Relaxed structures: amorphous Y90Al5Zr5 oxide

A learned potential made each cell by melting and quenching, and DFT then relaxed it at 0 K.

A cell of the glass, with its volume free (Al2O61Y36Zr2), relaxed in r2SCAN+rVV10:
101
Lattice="11.2468 0 0 0 11.2468 0 0 0 11.2468" pbc="T T T"
Zr 10.216 7.652 0.071
O 4.405 7.926 0.105
Al 3.343 3.376 0.194
Y 8.605 4.166 0.176
Y 2.799 6.47 0.231
O 4.544 4.812 0.366
Y 9.7 0.914 0.487
Y 6.212 1.224 0.454
Y 6.3 6.726 0.499
Y 1.052 10.139 0.454
O 1.84 4.594 0.599
O 8.164 8.11 0.609
O 10.1 5.825 0.826
O 7.994 11.007 0.9
O 2.456 2.293 1.371
O 10.106 2.889 1.387
O 7.479 5.4 1.694
Y 4.769 9.48 1.723
O 10.843 8.527 1.936
O 11.155 0.074 2.051
O 4.777 0.445 2.13
O 6.872 2.504 2.226
O 2.463 9.656 2.166
O 2.042 6.697 2.493
O 5.222 7.329 2.607
Y 8.617 9.732 2.611
Y 1.537 3.997 2.714
Y 9.45 6.043 2.95
Y 2.791 0.696 3.017
Y 6.029 4.371 2.98
O 6.459 9.74 3.219
O 3.668 4.46 3.326
Zr 1.178 8.265 3.337
O 8.377 0.606 3.592
Y 9.146 2.742 3.561
O 10.842 4.386 3.741
Y 6.185 0.743 3.807
O 8.544 7.824 3.789
Al 11.105 11.212 3.78
O 8.117 4.653 4.086
Y 3.697 6.508 4.063
O 2.031 2.393 4.165
O 11.091 6.998 4.549
Y 6.519 7.848 4.458
O 10.019 10.021 4.484
O 1.406 10.818 4.525
O 10.649 1.427 4.593
O 2.518 8.241 4.827
O 5.706 5.822 4.856
O 5.697 2.857 4.966
O 4.05 0.551 5.076
Y 3.578 3.403 5.277
Y 9.848 8.314 5.725
O 6.821 0.053 5.901
Y 8.945 0.518 5.853
O 8.509 2.598 5.87
Y 10.832 4.997 5.922
Y 7.084 4.369 6.043
O 5.057 8.619 6.025
Y 1.002 1.473 6.051
O 3.21 5.423 6.109
Y 3.076 9.969 6.186
O 1.036 3.538 6.453
O 7.847 7.957 6.519
Y 5.455 1.464 6.904
O 8.96 5.007 7.181
Y 4.388 6.83 7.259
O 11.112 9.198 7.277
Y 6.632 9.637 7.287
O 10.366 1.341 7.439
O 3.705 2.727 7.476
O 1.775 0.145 7.62
O 0.64 5.985 7.563
O 6.091 5.597 7.684
O 6.676 2.936 7.988
Y 2.177 4.476 8.023
O 2.982 8.477 8.003
O 4.741 10.962 8.076
Y 8.896 2.84 8.285
O 8.468 10.603 8.27
Y 7.97 6.594 8.422
Y 0.897 7.793 8.511
Y 10.788 10.884 8.644
O 3.567 5.802 9.136
O 6.438 8.331 9.106
Y 2.973 1.105 9.215
Y 5.406 4.245 9.353
O 9.767 7.492 9.375
Y 4.32 9.326 9.655
O 2.314 3.143 9.818
O 10.109 3.877 9.756
O 7.166 5.364 10.168
Y 7.846 9.713 10.341
O 0.313 0.959 10.409
O 2.779 10.592 10.491
O 8.077 2.12 10.551
O 4.635 2.337 10.571
O 10.189 9.937 10.708
O 1.078 7.876 10.776
Y 0.45 3.137 10.94
O 5.754 10.357 11.031

A cell of the glass, with its volume free (Al2O61Y36Zr2), relaxed in r2SCAN+rVV10:
101
Lattice="11.3306 0 0 0 11.3306 0 0 0 11.3306" pbc="T T T"
O 0.186 0.095 0.101
O 5.634 2.574 0.205
O 8.264 2.646 0.407
O 10.05 5.614 0.406
O 2.791 2.91 0.546
O 4.338 5.53 0.478
O 10.974 2.914 0.562
O 4.92 8.411 0.588
O 1.402 8.71 0.673
O 2.921 11.181 0.839
Y 9.728 1.136 0.984
O 7.085 5.615 1.14
O 5.946 11.09 1.167
Y 4.256 1.524 1.509
O 1.249 5.85 1.505
O 7.93 8.54 1.554
Y 6.876 3.566 1.886
Y 3.061 4.661 1.962
Y 1.021 10.573 1.984
Y 4.269 9.848 2.101
Y 5.764 6.972 2.158
Y 10.823 4.499 2.251
O 4.726 3.334 2.857
Y 7.384 10.728 2.892
O 9.548 0.361 2.966
Y 1.427 7.492 3.063
O 7.011 1.585 3.22
O 11.056 9.094 3.166
O 2.503 9.403 3.248
O 4.199 0.426 3.443
O 8.459 4.149 3.355
O 3.938 6.392 3.364
O 10.743 6.297 3.513
O 5.777 9.235 3.522
Y 9.13 7.912 3.566
O 10.885 2.892 3.802
O 1.199 0.595 3.931
O 1.789 4.419 3.912
O 7.071 6.926 3.973
Y 8.836 2.213 4.426
Y 5.267 1.926 4.684
O 8.598 9.772 4.705
Y 10.791 10.675 4.775
Zr 1.242 2.602 4.863
Y 2.905 10.7 5.003
Y 3.729 5.008 5.157
Y 7.771 5.312 5.202
O 1.318 7.265 5.214
Y 5.756 8.148 5.435
O 3.279 2.873 5.498
Zr 11.291 5.889 5.509
O 5.859 4.145 5.62
O 9.465 6.815 5.679
O 9.814 0.86 5.979
O 7.053 1.459 6.034
O 3.777 8.937 6.177
O 4.336 0.466 6.305
O 8.864 3.679 6.259
O 0.463 4.009 6.335
O 1.106 10.137 6.314
Y 8.064 10.851 6.638
O 1.278 1.462 6.695
O 6.423 9.558 6.771
O 2.941 5.9 6.928
O 7.055 6.665 7.019
Y 2.017 8.067 7.271
Y 6.949 3.148 7.374
Y 3.387 1.985 7.549
Y 10.424 2.435 7.474
O 0.07 6.61 7.527
Al 1.076 11.215 7.789
Y 9.362 7.434 7.879
O 9.289 9.594 7.89
Y 4.742 10.278 7.865
Y 1.491 4.955 8.271
O 2.655 0.23 8.729
O 5.369 2.411 8.709
Al 6.763 6.312 8.707
O 11.16 0.742 8.776
O 0.875 9.579 8.836
O 8.456 2.428 8.864
O 2.597 3.27 9.128
O 5.337 5.412 9.083
O 3.617 8.794 9.058
O 11.22 3.641 9.214
O 8.345 5.664 9.262
O 6.122 10.91 9.42
O 2.106 6.457 9.745
O 6.684 7.689 9.845
Y 10.25 10.218 9.759
Y 6.962 1.42 10.245
Y 4.285 7.05 10.239
O 9.989 8.008 10.152
Y 4.395 3.804 10.279
Y 9.428 3.941 10.37
Y 2.356 9.991 10.364
Y 1.131 2.137 10.492
Y 6.719 9.631 11.028
O 8.527 11.114 10.988
Y 0.493 6.969 11.074
Y 8.38 6.916 11.311

A cell of the glass, with its volume free (Al2O61Y36Zr2), relaxed in r2SCAN+rVV10:
101
Lattice="11.3366 0 0 0 11.3366 0 0 0 11.3366" pbc="T T T"
O 2.393 2.481 0.036
O 1.356 10.769 0.102
Y 6.303 0.911 0.174
O 11.001 2.06 0.208
Al 1.077 6.612 0.647
O 7.632 7.76 0.574
Zr 3.136 9.602 0.599
O 7.308 10.521 0.836
Y 9.484 6.572 0.863
O 4.678 8.287 0.869
O 8.272 4.689 0.956
O 5.097 5.4 1.101
Y 3.767 3.516 1.293
O 0.026 5.412 1.418
O 1.961 7.896 1.483
Y 9.31 2.726 1.571
Y 1.11 1.132 1.787
O 5.788 2.553 1.81
Y 9.423 10.305 1.906
Y 6.403 8.996 2.15
O 10.387 8.24 2.375
O 2.675 10.513 2.362
Y 6.732 4.738 2.493
Y 3.74 6.697 2.476
O 2.669 4.792 2.643
O 8.703 0.943 2.66
O 2.841 2.134 2.876
O 11.103 2.539 2.912
O 11.23 11.046 3.019
Y 0.536 4.504 3.376
Y 1.031 9.099 3.369
O 8.091 9.388 3.477
O 5.653 10.857 3.547
Y 6.814 1.561 3.711
O 8.075 3.407 3.671
O 5.256 7.793 3.666
Y 3.643 0.405 3.947
O 7.676 6.324 3.882
O 5.069 5.267 4.084
O 2.334 7.396 4.183
O 10.511 5.841 4.379
Y 9.395 7.782 4.355
Y 10.088 1.25 4.587
Y 3.536 3.774 4.643
O 4.98 2.023 4.897
Al 6.158 6.53 4.85
O 2.647 10.168 5.135
O 1.639 4.679 5.267
O 11.263 8.564 5.313
Y 6.905 10.027 5.323
Y 8.916 4.676 5.421
Y 3.829 8.383 5.41
O 7.943 0.74 5.484
O 10.51 3.155 5.698
O 2.325 1.645 5.872
Y 0.977 6.7 5.957
O 5.92 7.939 6.068
O 10.892 0.023 6.154
O 8.468 8.822 6.184
O 6.764 5.48 6.274
Y 1.572 11.155 6.734
Y 1.018 3.353 6.914
O 3.693 3.779 6.916
O 9.451 6.237 6.899
O 5.675 11.028 6.936
Y 4.41 1.702 7.002
O 2.837 7.416 6.961
Y 10.177 9.549 7.246
Y 7.492 7.299 7.601
Y 7.554 1.052 7.728
Y 5.403 4.735 7.858
O 0.93 5.342 8.059
O 3.267 0.229 8.199
O 6.033 2.677 8.274
O 0.427 8.221 8.324
O 9.045 2.485 8.487
O 8.964 10.935 8.513
Y 10.441 6.448 8.797
O 0.494 10.906 8.84
O 0.851 2.332 8.931
O 9.092 8.174 8.938
Y 4.918 10.181 8.883
Y 2.466 6.801 9.004
O 7.116 5.617 9.233
O 6.238 8.474 9.245
O 4.414 6.022 9.273
O 6.555 0.005 9.557
Y 10.205 1.057 9.662
Y 8.182 3.844 9.926
Y 2.205 0.83 9.959
O 2.512 8.814 10.1
O 10.068 4.871 10.25
Zr 0.394 9.345 10.166
Y 8.004 9.624 10.153
Y 0.708 3.858 10.558
Y 5.841 6.778 10.736
O 2.04 5.603 10.932
O 11.215 7.429 10.923
O 10.045 10.233 11.036
O 4.175 11.111 10.971
O 8.179 1.96 11.113

A cell of the glass, with its volume free (Al2O61Y36Zr2), relaxed in r2SCAN+rVV10:
101
Lattice="11.3113 0 0 0 11.3113 0 0 0 11.3113" pbc="T T T"
O 6.87 8.55 0.039
Y 10.823 10.199 0.049
Y 4.346 1.673 0.205
O 3.948 8.722 0.154
Y 1.027 1.881 0.574
Y 7.511 4.261 0.69
Y 5.439 7.033 0.724
O 8.779 11.173 0.674
O 5.7 11.116 0.826
O 1.072 5.769 0.986
O 10.589 2.998 1.191
O 9.355 5.603 1.228
Y 3.014 4.614 1.417
O 2.781 0.615 1.549
O 7.675 2.282 1.688
O 1.291 9.037 1.659
O 0.05 0.237 1.799
Y 7.34 9.85 1.817
O 8.857 8.211 1.897
O 6.356 5.555 1.96
Y 3.874 10.056 1.965
O 4.623 2.756 2.185
Y 11.051 7.517 2.188
Y 9.539 1.233 2.46
O 5.619 8.405 2.606
O 1.569 3.463 2.896
Y 10.61 4.428 2.874
O 3.282 5.977 3.047
Y 6.29 1.793 3.331
Y 7.492 6.752 3.329
Y 3.043 1.919 3.487
Y 0.889 10.331 3.501
O 7.872 11.253 3.5
O 4.734 0.282 3.724
O 0.264 6.129 3.909
O 2.964 9.378 3.894
O 9.853 2.862 4.113
O 10.659 8.846 4.051
O 9.027 5.508 4.16
Y 4.229 7.467 4.216
O 10.43 0.13 4.394
Y 2.028 4.995 4.63
O 8.009 8.381 4.808
O 2.004 0.637 5.044
O 6.003 6.269 4.961
Zr 8.909 10.182 4.983
O 6.672 2.86 5.206
O 3.612 3.292 5.155
Y 10.083 7.15 5.441
Y 3.939 10.621 5.439
Y 11.072 1.754 5.639
Y 8.572 3.979 5.689
O 3.245 6.23 5.925
O 4.702 8.665 6.045
O 1.052 3.606 6.178
Y 5.063 4.621 6.207
O 7.561 10.818 6.395
O 9.083 1.912 6.636
Y 6.681 7.718 6.612
O 8.307 6.244 6.78
O 4.563 0.899 6.94
O 0.248 6.868 6.912
O 9.759 9.256 6.883
Y 2.664 2.302 7.021
Y 6.901 1.582 7.112
O 9.934 4.162 7.514
O 0.503 1.054 7.607
Y 3.46 7.562 7.658
O 6.618 3.767 7.765
Y 0.695 4.981 7.898
O 3.593 3.98 7.952
O 5.252 6.386 7.959
Zr 8.479 10.127 8.208
Al 4.191 0.145 8.486
O 6.911 8.995 8.483
O 3.969 9.72 8.462
Y 10.102 2.256 8.746
Y 8.219 5.111 8.658
Y 11.107 8.066 8.712
O 8.306 0.725 8.926
Al 1.13 0.179 9.01
O 2.744 0.909 9.066
O 1.785 6.907 9.089
O 0.962 9.801 9.44
O 0.436 3.572 9.55
Y 4.937 4.656 9.514
O 9.95 6.219 9.508
O 5.541 0.515 9.554
O 9.416 9.26 9.764
Y 5.498 9.648 10.13
O 8.776 3.369 10.217
O 0.022 0.797 10.262
O 6.977 5.855 10.463
O 5.916 3.077 10.816
Y 7.47 1.317 10.868
Y 10.814 4.794 11.023
O 3.853 5.886 11.084
Y 8.751 7.454 11.064
Y 2.026 7.553 11.176
O 11.033 7.91 11.234
O 2.762 3.037 11.26

A cell of the glass, with its volume free (Al2O61Y36Zr2), relaxed in r2SCAN+rVV10:
101
Lattice="11.3524 0 0 0 11.3524 0 0 0 11.3524" pbc="T T T"
Zr 8.912 11.138 0.18
O 2.053 0.282 0.622
O 1.141 3.139 0.642
Al 8.834 5.859 0.643
Y 6.381 8.652 0.628
O 2.227 9.036 0.631
O 5.011 10.526 0.631
O 7.812 4.413 0.659
O 4.461 2.582 0.919
O 10.482 0.784 1.067
O 2.445 5.658 1.123
O 7.462 1.313 1.175
Y 0.417 5.127 1.623
O 8.022 9.931 1.615
Y 0.456 10.258 1.676
Y 2.38 1.922 2.035
O 4.413 7.894 1.998
Y 6.588 3.333 2.144
O 9.619 6.298 2.173
Y 3.575 9.975 2.233
O 6.925 7.607 2.682
Y 10.183 2.06 2.79
Y 3.48 5.837 3.015
Y 8.978 8.32 3.033
Y 7.143 11.238 3.088
O 0.7 0.98 3.231
O 8.312 3.455 3.417
O 2.734 3.577 3.407
O 11.069 3.991 3.371
O 10.652 9.613 3.376
Al 5.478 8.143 3.454
O 1.941 9.63 3.546
O 5.279 4.411 3.594
O 3.535 0.895 3.74
O 1.437 6.133 3.749
O 5.359 9.917 3.673
O 8.935 0.796 3.997
O 6.099 1.696 4.028
Y 9.299 5.291 4.212
Zr 4.288 2.724 4.554
O 4.589 7.245 4.646
O 8.004 9.649 4.617
Y 0.766 8.071 4.719
O 9.989 7.366 4.87
Y 1.792 0.051 4.954
Y 1.263 4.172 4.985
Y 7.962 2.273 5.396
Y 9.807 10.646 5.404
O 7.615 6.187 5.534
Y 5.542 5.528 5.59
O 3.498 4.448 5.696
Y 5.207 11.143 5.747
O 9.55 3.87 5.92
O 0.419 9.983 6.019
O 1.282 2.01 6.076
O 4.259 1.824 6.36
O 6.597 3.737 6.385
Y 7.782 8.26 6.381
O 1.966 7.63 6.601
O 3.25 10.588 6.568
O 9.508 1.112 6.749
O 5.913 9.301 6.718
O 6.768 0.915 6.841
O 0.771 4.766 7.096
Y 3.964 8.426 7.156
Y 10.911 2.71 7.361
Y 8.248 5.005 7.384
O 9.121 9.644 7.522
O 4.859 6.369 7.608
Y 2.862 5.285 7.674
Y 2.634 1.456 7.951
Y 5.67 2.616 8.049
Y 0.916 9.131 8.009
Y 8.185 0.18 8.323
O 7.956 7.018 8.276
O 3.716 3.481 8.678
O 9.715 4.028 8.722
O 11.001 7.602 8.931
O 1.039 2.621 9.035
O 6.973 4.3 9.03
O 2.798 8.635 9.06
O 1.398 11.162 9.118
Y 11.344 5.497 9.212
O 4.202 0.787 9.433
O 6.969 1.688 9.592
Y 6.124 6.299 9.585
Y 9.123 8.413 9.597
O 2.076 5.671 9.724
O 9.597 1.157 9.918
O 7.756 10.174 10.143
Y 8.425 3.188 10.27
O 5.141 8.124 10.325
Y 3.109 10.377 10.334
Y 0.439 1.294 10.589
Y 3.153 3.985 10.832
O 4.669 5.465 10.914
Y 3.198 7.233 11.024
Y 5.566 1.055 11.141
O 7.947 7.152 11.142
O 10.334 5.306 11.194
O 10.301 9.69 11.315

A cell of the glass, with its volume free (Al2O61Y36Zr2), relaxed in r2SCAN+rVV10:
101
Lattice="11.3661 0 0 0 11.3661 0 0 0 11.3661" pbc="T T T"
O 3.081 5.634 0.335
Y 6.984 6.974 0.345
Y 0.076 9.986 0.331
O 6.73 3.055 0.538
O 0.436 6.318 0.455
O 2.242 9.136 0.566
O 8.937 5.663 0.703
Y 5.926 10.053 0.758
Y 4.833 4.68 1.255
O 1.283 0.379 1.388
O 0.974 3.484 1.399
O 4.336 0.029 1.459
O 9.228 2.027 1.697
O 3.786 2.79 1.697
Y 2.217 7.139 1.71
O 10.626 8.387 1.707
Y 8.063 4.004 1.95
O 7.065 8.457 2.062
O 7.05 0.224 2.18
O 6.501 5.725 2.239
Y 10.529 6.021 2.25
Y 11.278 1.855 2.342
Y 2.702 10.547 2.581
Y 5.251 1.511 2.832
O 3.715 5.639 3.006
Y 2.264 3.943 3.084
Y 9.187 9.093 3.131
O 9.954 4.068 3.242
O 1.051 6.016 3.372
O 2.216 8.636 3.375
O 10.242 11.066 3.366
O 8.812 6.671 3.647
Y 8.419 1.096 3.676
O 7.068 2.907 3.68
Zr 6.749 7.243 3.768
O 3.853 0.311 4.062
O 1.252 2.257 4.182
O 4.209 3.255 4.627
O 7.587 8.889 4.618
Y 1.043 7.708 4.894
Y 8.874 4.809 4.989
O 5.113 7.705 5.012
Y 4.273 5.617 5.093
O 10.345 8.739 5.122
O 6.562 5.451 5.221
O 10.082 1.467 5.372
O 7.234 0.795 5.522
Y 11.224 10.855 5.555
Y 3.135 1.479 5.662
Y 6.15 3.002 5.851
Zr 0.268 2.697 6.028
O 2.576 6.645 6.099
O 10.905 4.568 6.206
O 1.636 9.513 6.174
Y 6.841 10.056 6.249
Al 9.632 7.819 6.534
O 8.164 3.406 6.602
O 8.935 6.212 6.631
O 1.241 0.955 6.748
O 2.103 3.571 6.674
Y 3.779 8.565 6.758
O 4.692 1.789 7.14
O 4.9 10.324 7.142
O 11.283 7.444 7.19
Y 8.763 1.347 7.263
O 8.326 8.631 7.411
Y 1.173 5.556 7.46
Y 6.862 6.312 7.463
O 5.512 4.388 7.723
O 10.469 10.8 7.679
O 10.646 2.469 7.883
O 5.105 7.367 7.998
O 7.482 11.172 8.012
Y 9.495 4.346 8.167
Y 0.745 9.202 8.252
Y 3.577 3.327 8.389
Y 5.471 0.316 8.811
O 2.658 5.225 9.026
O 2.739 8.49 9.018
Y 0.321 1.026 9.094
O 7.984 5.485 9.203
O 8.249 2.427 9.327
O 11.158 5.224 9.28
Y 8.762 9.862 9.32
Y 6.567 3.781 9.757
O 4.772 2.268 9.931
O 1.874 2.456 9.883
Y 4.08 6.788 9.861
O 10.802 8.777 9.925
O 1.469 10.705 9.88
O 4.134 10.86 10.303
Al 2.876 9.675 10.353
Y 10.023 6.799 10.471
O 8.255 8.18 10.54
O 10.083 0.16 10.606
O 7.039 10.984 10.551
O 5.629 5.479 10.736
Y 1.344 4.575 10.826
Y 8.201 1.275 11.312
Y 3.215 1.367 11.345
O 5.011 8.167 11.35
